Relaxed structures: amorphous Ni44Ti27Al19P10

A learned potential made each cell by melting and quenching, and DFT then relaxed it at 0 K.

A cell of the glass, with its volume free (Al18Ni43P10Ti26), relaxed in r2SCAN:
97
Lattice="10.786 0 0 0 10.786 0 0 0 10.786" pbc="T T T"
P 6.356 5.927 0.024
Ti 7.335 9.66 0.012
P 2.937 7.089 0.051
Ni 0.903 0.424 0.208
Al 10.032 6.527 0.271
Al 9.959 9.196 0.3
Ni 8.993 0.637 0.647
Ni 4.968 10.38 0.558
Ti 2.022 3.15 0.745
Al 8.484 2.962 0.756
P 2.963 0.315 1.008
Ni 10.594 4.363 1.032
Ni 8.149 5.285 1.002
Ti 4.353 5.19 1.192
Ti 1.553 8.84 1.321
Ni 8.209 7.645 1.493
Ti 4.576 2.211 1.607
Ti 1.636 5.833 1.755
Ni 10.613 2.049 1.85
Ni 6.687 0.667 1.954
Ni 6.236 8.915 2.088
Ni 6.72 3.351 2.206
Ti 4.039 7.838 2.183
Ni 10.695 10.369 2.355
Al 8.412 9.763 2.517
Ti 6.527 6.197 2.741
P 2.964 3.746 2.933
Ni 9.108 4.168 2.893
Ti 10.187 7.562 2.932
Ti 2.004 1.226 2.971
Ti 4.414 10.454 3.095
Ti 8.439 1.7 3.261
P 1.947 7.611 3.462
Ti 0.577 3.671 3.645
Ni 5.004 4.068 3.689
P 10.628 1.11 4.037
Al 5.875 1.766 4.003
Al 3.825 5.993 4.029
P 5.667 8.555 4.173
Ni 7.86 7.81 4.255
Ni 7.041 10.469 4.412
Ni 3.646 2.106 4.494
Al 7.371 3.965 4.469
Ni 9.54 9.966 4.52
Ti 1.174 9.582 4.601
Al 9.571 5.429 4.903
Ni 6.151 5.897 5.143
Ni 1.224 6.377 5.14
Ni 9.467 2.905 5.212
P 3.125 0.132 5.259
Ti 3.535 8.323 5.425
Ti 2.719 3.993 5.678
Al 9.908 7.908 5.67
Ni 7.02 1.978 6.045
Ti 1.109 1.567 6.074
Al 5.35 3.876 6.076
Al 8.939 0.732 6.217
Ni 0.522 4.166 6.158
Ni 6.035 7.96 6.217
Ti 5.482 10.614 6.282
Ni 3.865 6.075 6.481
Ni 8.175 9.3 6.476
Al 7.859 6.602 6.852
Ni 10.671 9.936 6.936
Ni 7.806 4.17 6.96
Ni 3.531 1.627 7.06
Al 1.247 7.891 7.115
Ni 10.172 5.969 7.248
Al 9.943 2.942 7.636
Ti 2.641 10.066 7.582
Al 1.812 5.473 7.762
P 4.665 8.487 7.764
Ni 3.872 3.989 7.953
Ni 7.26 0.428 8.095
Ti 5.826 2.457 8.214
Ni 1.652 3.115 8.297
Al 6.963 8.807 8.324
Ni 0.887 0.918 8.414
Ti 5.603 5.811 8.37
Ti 9.635 8.024 8.522
Ni 3.103 7.387 8.624
Ni 5.03 10.516 8.836
Ti 9.46 0.131 8.966
Ni 8.206 2.435 9.203
Ti 8.516 4.895 9.209
Ni 0.811 9.413 9.201
Ni 0.134 4.735 9.398
Ti 3.203 1.297 9.532
Ni 0.968 7.036 9.596
Ni 7.823 7.251 9.916
Ni 2.658 5.071 9.983
Al 10.605 2.414 10.128
P 4.188 3.472 10.115
Ni 3.05 9.464 10.179
Ti 5.144 8.064 10.3
Al 6.513 1.316 10.477
Ni 6.345 3.749 10.497

A cell of the glass, with its volume free (Al20Ni45P10Ti28), relaxed in r2SCAN:
103
Lattice="11.0501 0 0 0 11.0501 0 0 0 11.0501" pbc="T T T"
Ni 0.087 8.358 0.24
P 6.099 3.914 0.264
Al 1.868 0.184 0.632
Ti 8.678 2.049 0.564
Ni 1.439 4.089 0.631
Ti 5.195 6.168 0.615
Ti 2.105 6.511 0.643
Al 7.385 10.53 0.801
Ni 10.177 4.204 0.986
Ni 8.804 8.413 1.014
Ni 6.136 1.785 1.311
P 3.909 8.236 1.293
Al 10.284 10.49 1.528
Ti 4.461 10.76 1.482
Al 10.366 6.504 1.626
Ni 6.136 8.511 1.738
Ti 2.997 2.4 1.801
Ti 0.108 2.086 1.871
P 3.156 4.845 2.031
Ti 1.646 8.913 1.974
Ni 8.737 0.929 2.639
Ti 5.391 4.02 2.576
Ni 7.957 6.812 2.603
Al 8.884 4.13 2.771
P 5.811 6.52 2.965
Ni 10.265 8.465 2.991
Ni 6.386 11.009 3.052
Ti 0.859 4.648 3.191
Ti 8.081 9.407 3.24
Ni 4.708 1.789 3.431
Ti 2.186 0.095 3.507
Ni 1.19 7.038 3.463
Ti 3.963 8.287 3.812
Al 7.172 2.248 3.857
P 1.581 2.427 3.943
Ni 7.144 4.917 4.019
Ni 10.515 10.851 4.093
Ni 3.348 3.796 4.158
P 4.538 10.725 4.202
Al 9.61 6.474 4.282
P 0.931 9.136 4.273
Ti 9.996 2.179 4.474
Ni 5.044 5.808 4.838
Ni 8.144 0.162 4.892
Al 2.73 5.935 5
Al 7.089 7.298 4.958
Ni 6.201 9.502 5.309
P 10.55 4.339 5.504
Ti 9.513 9.035 5.534
Ni 5.877 0.927 5.552
Ti 3.478 1.704 5.62
Al 5.582 3.498 5.583
Ni 0.446 6.216 5.716
Ni 0.887 1.406 5.774
Ni 2.126 8.088 5.783
Ti 8.222 4.409 5.953
Ni 3.722 9.966 6.076
Ni 7.809 2.089 6.467
Ti 1.7 3.796 6.542
Ti 1.125 10.244 6.463
Al 9.763 0.518 6.589
Ti 4.556 7.485 6.596
Ni 9.06 6.918 6.723
Ni 4.022 4.718 6.872
Ni 6.396 5.856 6.856
Ni 10.216 2.824 7.112
Ni 7.439 10.736 7.121
Al 7.191 8.374 7.331
Al 0.219 7.881 7.415
Ni 2.2 6.282 7.469
Al 3.108 0.398 7.91
Ti 5.718 1.481 7.917
Ni 9.551 9.521 7.921
Ti 10.591 5.283 8.009
Ni 5.267 9.996 8.005
Al 0.807 1.535 8.221
Ni 3.424 2.743 8.248
Al 2.84 8.855 8.2
P 8.013 5.687 8.299
Al 8.386 3.317 8.503
Ti 5.544 4.407 8.797
Ti 8.532 0.616 9.032
Ni 6.233 6.923 9.091
Al 2.013 4.595 9.24
Al 3.805 6.544 9.25
Ni 1.282 7.347 9.443
Ni 7.402 9.316 9.434
Ti 0.613 10.005 9.398
Ti 9.325 7.576 9.527
Ni 6.92 2.448 9.994
Ti 10.779 3.232 9.985
Ni 3.639 10.91 10.034
Ni 6.067 0.206 10.079
Ti 5.078 8.938 10.197
Ni 2.075 2.153 10.287
Ni 10.938 5.756 10.412
Ni 9.457 10.03 10.415
Al 4.53 2.001 10.458
Ni 10.873 0.988 10.604
Ti 8.158 5.193 10.737
Ni 2.522 8.924 10.721
Ni 3.787 4.295 10.809
P 7.182 7.523 10.991

A cell of the glass, with its volume free (Al18Ni43P10Ti26), relaxed in r2SCAN:
97
Lattice="10.8145 0 0 0 10.8145 0 0 0 10.8145" pbc="T T T"
Al 3.97 7.663 0.112
Al 3.683 3.389 0.162
Ni 2.074 9.24 0.268
Ni 5.077 5.425 0.383
P 6.772 9.338 0.368
Ni 5.32 1.659 0.54
Ti 2.597 0.943 0.554
Al 0.704 5.171 0.672
Ni 9.229 6.417 0.808
Ti 6.71 7.069 1.132
Ni 7.963 2.425 1.212
Ti 8.88 10.73 1.204
Ni 7.438 4.849 1.266
Ti 10.743 8.218 1.263
Ti 10.688 2.039 1.469
Ni 2.098 7.041 1.516
P 0.706 10.554 1.589
Ni 8.275 8.638 2.022
P 4.366 0.39 2.138
Ni 1.653 3.318 2.091
Al 5.722 3.661 2.137
Al 3.305 5.066 2.063
Ni 5.584 9.246 2.257
Al 9.344 4.335 2.415
Ni 3.778 2.518 2.618
Ni 4.765 6.938 2.633
Ni 6.333 1.377 2.725
Ti 3.007 9.172 2.678
Ni 0.779 5.426 3.001
Al 8.801 1.568 3.445
Ti 9.252 7.019 3.364
Ni 0.83 7.803 3.605
Ti 10.098 9.964 3.636
Al 7.386 10.201 3.632
Ti 1.952 1.027 3.685
Al 6.866 5.663 3.701
Ni 10.685 3.115 3.886
Ni 7.391 3.367 3.862
Ni 6.839 7.924 4.008
Al 2.869 6.629 4.08
Ni 4.606 4.789 4.169
Ni 4.982 10.787 4.179
Ti 2.287 3.886 4.532
Ni 4.537 8.406 4.626
P 1.378 9.585 4.643
Al 4.993 2.464 4.703
Ni 9.074 4.92 4.863
Ni 7 1.252 5.136
Al 0.314 6.157 5.18
P 0.637 2.229 5.673
Al 3.276 10.316 5.703
Ni 8.784 10.521 5.719
Ni 10.37 8.495 5.786
Ni 6.742 4.624 5.906
Ti 8.287 7.046 6.007
Al 6.498 9.465 5.962
Ti 8.867 2.467 6.111
Ti 4.929 6.514 6.086
Ni 0.165 4.217 6.449
Ti 2.206 7.961 6.376
Ni 4.229 3.981 6.509
Ni 4.992 0.735 6.574
Ti 0.563 0.032 6.689
Ti 2.83 2.015 6.669
Ni 4.523 8.839 7.074
Al 6.214 2.769 7.235
Al 2.279 5.371 7.254
Ni 7.207 0.522 7.45
Ni 0.027 6.627 7.412
Ni 8.91 4.753 7.727
P 6.941 5.926 7.695
Al 8.789 9.228 7.849
P 0.519 8.774 7.939
Ni 9.467 0.673 8.098
Ti 10.784 2.649 8.259
Ni 3.563 7.153 8.438
P 5.313 10.306 8.471
Ni 8.127 2.574 8.621
Ni 2.769 3.504 8.635
Ti 4.799 5.103 8.73
Ti 2.815 9.801 8.7
P 1.928 1.264 8.906
Ti 6.238 8.057 8.875
Ti 4.458 1.677 8.999
Ni 0.446 4.968 9.023
Al 9.282 6.762 9.137
Ti 1.348 7.339 9.662
Ti 7.15 0.416 9.842
Ti 0.088 10.421 9.822
Ni 7.254 5.717 9.856
Ti 6.501 3.414 10.222
Ni 2.734 5.455 10.185
P 9.24 1.65 10.281
Ti 9.32 4.162 10.312
Ni 8.709 8.672 10.337
Ni 1.256 3.006 10.393
Ni 4.644 10.074 10.752

A cell of the glass, with its volume free (Al20Ni45P10Ti28), relaxed in r2SCAN:
103
Lattice="11.0279 0 0 0 11.0279 0 0 0 11.0279" pbc="T T T"
Ti 3.585 5.978 0.15
Ni 6.097 1.816 0.202
Ni 7.695 6.885 0.358
Al 1.877 3.191 0.555
Ti 2.21 8.432 0.585
P 9.372 5.512 0.837
Ti 4.578 10.681 0.841
Ni 7.239 10.845 0.878
Ni 11.018 1.79 1.004
Ti 10.248 10.395 0.951
Al 1.915 0.307 1.071
Ni 5.624 5.398 1.124
Ni 5.25 8.021 1.161
Ti 0.889 5.806 1.615
Ni 3.74 1.885 1.667
Ni 8.282 8.708 1.922
Al 7.871 1.987 1.993
Al 5.597 3.269 2.036
Ni 3.41 4.324 2.022
P 0.035 8.228 1.955
Ti 10.033 3.559 2.198
Ni 3.53 6.676 2.401
Ni 7.683 4.542 2.618
Al 6.715 6.796 2.585
Ni 3.625 9.226 2.579
Al 6.196 9.568 2.807
Ni 1.245 9.983 2.848
Ni 8.321 10.959 2.999
Ni 5.857 0.948 3.06
Ti 9.538 6.7 3.133
Al 10.562 0.906 3.245
Ti 1.726 2.66 3.177
Al 3.443 0.408 3.539
Ni 9.943 9.357 3.539
Ni 5.117 5.098 3.592
Al 1.758 7.642 3.57
P 0.356 4.783 3.806
Ni 4.162 2.787 3.948
Ni 7.661 8.195 4.211
Ti 2.705 5.149 4.309
Ti 4.517 7.655 4.327
Ni 8.773 2.127 4.359
Al 6.628 3.017 4.393
Al 9.003 4.559 4.693
Ni 2.618 9.456 4.864
Ni 5.063 10.08 4.916
Ni 1.283 0.683 4.961
Al 6.683 5.861 5.074
P 0.472 9.639 5.053
Ti 7.374 10.9 5.069
Ti 10.969 2.839 5.402
Ni 9.864 0.288 5.569
Ni 2.488 2.734 5.742
Ni 10.998 5.829 5.711
Ni 5.253 1.514 5.808
Ti 9.372 8.687 5.841
Ti 4.795 3.974 6.108
Ti 3.34 0.306 6.302
Ni 8.558 6.486 6.286
Ti 1.538 7.549 6.342
Al 6.578 8.315 6.271
Ni 7.562 3.901 6.431
Ni 4.485 6.391 6.487
Ni 7.691 1.577 6.672
Al 3.882 8.822 6.788
Al 2.385 4.807 6.981
P 1.244 1.314 7.175
Ni 8.389 10.311 7.317
Al 9.698 4.578 7.432
Ti 0.304 10.037 7.535
Ti 5.854 10.7 7.517
Ti 9.686 1.476 7.887
Ni 0.684 3.259 7.913
Ti 6.715 5.637 7.919
Al 10.185 7.285 7.888
Ti 3.371 2.38 8.202
Al 6.127 2.682 8.171
Ni 0.712 5.678 8.291
Ni 5.445 8.081 8.311
Ni 4.554 4.661 8.521
Ti 3.242 6.783 8.627
Ti 7.86 8.315 8.661
Ni 8.3 3.324 8.885
Ni 1.167 8.089 8.919
Ni 7.398 0.807 9.193
Ti 3.148 10.136 9.151
Ni 8.693 5.816 9.375
Ni 2.304 4.214 9.528
Ni 9.56 10.463 9.53
P 5.116 0.742 9.558
Ti 0.806 1.314 9.685
Ni 5.788 6.373 10.013
Ni 6.082 9.758 10.03
P 0.748 9.879 10.058
Ti 10.61 4.154 10.153
P 1.338 6.277 10.279
P 4.391 8.308 10.255
Ni 3.216 1.413 10.434
Al 9.081 1.739 10.631
Al 4.522 3.537 10.649
Ti 10.208 7.644 10.717
P 8.166 9.193 10.855
Ti 7.409 4.154 10.977

A cell of the glass, with its volume free (Al18Ni43P10Ti26), relaxed in r2SCAN:
97
Lattice="10.789 0 0 0 10.789 0 0 0 10.789" pbc="T T T"
P 6.121 7.245 0.041
Ti 3.712 7.967 0.121
Al 4.346 0.053 0.239
Al 7.23 3.356 0.446
Al 1.699 9.982 0.364
Ni 4.779 2.39 0.469
Al 0.477 2.894 0.709
Ti 5.029 5.004 0.932
Ni 2.787 3.774 0.977
Ni 1.263 7.46 0.993
Ni 10.665 0.58 1.156
Ni 8.24 10.485 1.192
Al 10.145 8.96 1.386
Ti 7.548 5.795 1.519
P 2.951 6.033 1.521
Ni 2.426 1.373 1.598
Ni 5.797 9.578 1.645
Ni 9.785 6.686 1.675
Ni 7.688 8.249 1.656
Ni 6.282 1.164 2.012
Ni 9.282 3.984 1.967
P 3.569 9.403 2.249
Ti 0.869 5.131 2.3
Ti 8.582 1.796 2.456
Ni 6.385 3.528 2.644
Ni 1.418 9.974 2.733
Al 4.274 2.42 2.947
Ni 2.59 7.598 3.068
Al 0.452 1.56 3.25
Ni 2.019 3.318 3.299
Ni 9.713 10.364 3.311
P 6.053 5.558 3.456
Ni 4.73 10.77 3.465
P 9.675 5.631 3.584
Ti 5.369 8.008 3.61
Ti 7.302 10.233 3.729
Ti 8.021 7.345 3.812
Ti 0.143 7.969 3.797
Ti 3.57 5.474 3.952
Ni 10.301 3.581 4.218
Ni 2.559 0.999 4.291
Ni 6.804 1.84 4.338
Ti 7.948 4.182 4.519
Ti 2.933 9.415 4.762
Ni 5.218 3.777 5.041
Al 0.506 10.491 5.117
Al 9.127 1.359 5.207
Ni 1.312 4.838 5.232
P 1.847 6.921 5.258
Al 4.826 1.121 5.496
Al 2.915 3.094 5.468
Ni 9.29 9.043 5.512
P 7.131 8.532 5.726
Ni 0.664 2.091 5.799
Ti 5.954 6.223 5.792
Ni 5.283 9.566 5.76
Ti 9.867 6.533 5.946
Ni 3.889 7.476 6.011
Ni 7.234 0.172 6.272
Ti 6.798 2.651 6.667
Al 10.416 4.021 6.791
P 7.982 4.902 6.934
Ti 1.242 8.655 6.942
Ti 2.443 0.741 6.953
Ti 3.379 5.341 7.098
P 3.694 9.354 7.216
Ni 10 10.699 7.205
Ni 4.349 2.549 7.337
Ni 7.727 7.144 7.385
Ni 5.673 4.658 7.538
Ni 1.01 6.085 7.55
Ni 2.006 3.349 7.741
Ni 9.887 8.172 7.91
Al 7.886 9.458 8.031
Ti 5.311 0.414 8.231
Al 8.149 1.206 8.315
Ti 5.496 7.974 8.251
Ti 10.718 1.926 8.386
Ni 2.93 7.477 8.429
Ni 9.506 5.831 8.452
Ni 8.664 3.5 8.58
P 0.994 10.52 8.698
Ni 6.291 2.693 9.116
Ni 0.342 4.085 9.215
Ni 3.099 9.922 9.203
Al 4.17 3.754 9.364
Ti 7.018 5.388 9.375
Ni 4.615 6.072 9.357
Al 0.753 7.846 9.55
Ti 2.47 1.701 9.835
Ti 2.135 5.478 9.949
Ti 9.691 10.37 9.924
Ti 8.63 7.632 10.133
Ni 6.508 9.348 10.084
Al 6.835 0.853 10.549
Ni 9.161 2.032 10.557
Al 9.568 4.965 10.661

A cell of the glass, with its volume free (Al20Ni45P10Ti28), relaxed in r2SCAN:
103
Lattice="11.0594 0 0 0 11.0594 0 0 0 11.0594" pbc="T T T"
Ti 6.041 5.414 0.028
Ti 11.042 10.673 0.013
Ni 9.735 3.92 0.058
Al 0.925 8.049 0.062
Ni 2.85 6.7 0.275
Ti 1.044 5.006 0.455
P 8.494 10.362 0.499
Ni 5.321 0.425 0.697
Al 3.738 4.21 0.889
Ni 5.768 3.067 1.378
Ni 4.918 7.367 1.357
Ti 9.532 8.353 1.375
Al 7.467 1.477 1.5
Ni 1.921 3.025 1.594
Ni 3.033 10.52 1.716
Ni 0.986 0.835 1.843
Ni 7.389 6.61 1.9
Ni 0.714 9.522 2.016
P 4.988 9.623 1.977
Al 7.827 4.08 2.131
Al 9.874 5.566 2.058
Ti 10.512 2.661 2.166
Ni 0.711 7.016 2.241
Ni 9.564 0.16 2.252
Ti 3.907 1.556 2.439
Ni 2.947 5.87 2.524
Al 5.397 5.35 2.694
Ti 2.815 8.27 2.697
Ti 7.136 10.362 2.985
P 8.139 8.169 3.278
Ni 3.716 3.781 3.531
Ti 1.153 4.697 3.51
Ti 5.708 7.918 3.66
Ni 1.853 2.147 3.774
Al 1.956 10.749 3.787
Al 5.982 2.876 3.869
Al 8.648 1.757 4.051
Ni 9.452 4.118 4.104
Ti 10.672 8.935 4.053
Ni 10.932 0.576 4.181
Ni 10.508 6.369 4.341
Ti 7.819 5.922 4.39
Ti 4.544 10.463 4.548
Ni 1.668 7.232 4.623
Ni 8.855 10.6 4.844
Ni 4.078 1.746 5.024
Ni 5.642 4.979 4.978
Ni 6.539 0.926 5.059
Al 11.048 2.755 5.146
P 3.702 8.23 5.228
Ti 3.424 5.75 5.274
Ni 8.769 8.101 5.304
Ni 2.338 3.556 5.587
Al 6.813 9.654 5.859
Al 2.002 1.068 6.001
Ti 7.729 3.544 6.024
Ni 5.678 7.379 6.014
Ti 1.763 9.386 6.214
Al 0.716 5.279 6.373
Ni 9.328 5.813 6.354
Ni 11.048 7.666 6.394
Ni 10.592 0.954 6.651
Ti 4.857 3.467 6.729
Ti 8.237 0.887 6.903
Ni 6.924 5.541 6.926
Al 9.879 9.686 6.857
Ni 9.839 3.628 6.964
Ti 5.287 0.625 7.284
Al 7.937 7.601 7.326
Ni 0.948 2.839 7.506
Ni 2.719 4.678 7.605
Ni 3.246 2.155 7.741
Al 4.725 6.028 7.777
Ti 4.689 8.809 7.85
P 6.794 2.441 8.162
Ni 7.16 9.687 8.326
P 10.521 6.8 8.389
Ti 1.032 0.562 8.543
P 2.336 9.274 8.557
Ni 0.233 8.93 8.729
Ti 2.04 6.748 8.834
Ni 3.382 0.077 8.883
Ni 6.193 4.406 8.865
Ti 8.602 5.261 8.902
Ni 9.672 10.957 8.852
Al 9.927 2.434 8.971
Ni 0.163 4.727 8.992
Ni 6.66 7.069 9.126
Al 2.2 3.356 9.564
P 5.344 10.611 9.626
Ti 7.432 0.619 9.715
Ti 9.071 8.681 9.66
Ti 4.894 2.365 9.83
Ni 3.894 5.003 9.755
P 4.59 7.207 10.011
Al 7.53 3.201 10.563
Ni 10.271 6.358 10.676
Ni 0.501 2.295 10.813
Ti 3.528 9.286 10.759
P 8.108 6.783 10.91
Al 2.568 1.037 11.009
Ti 6.5 8.871 11.043
Ni 9.333 1.403 11.055
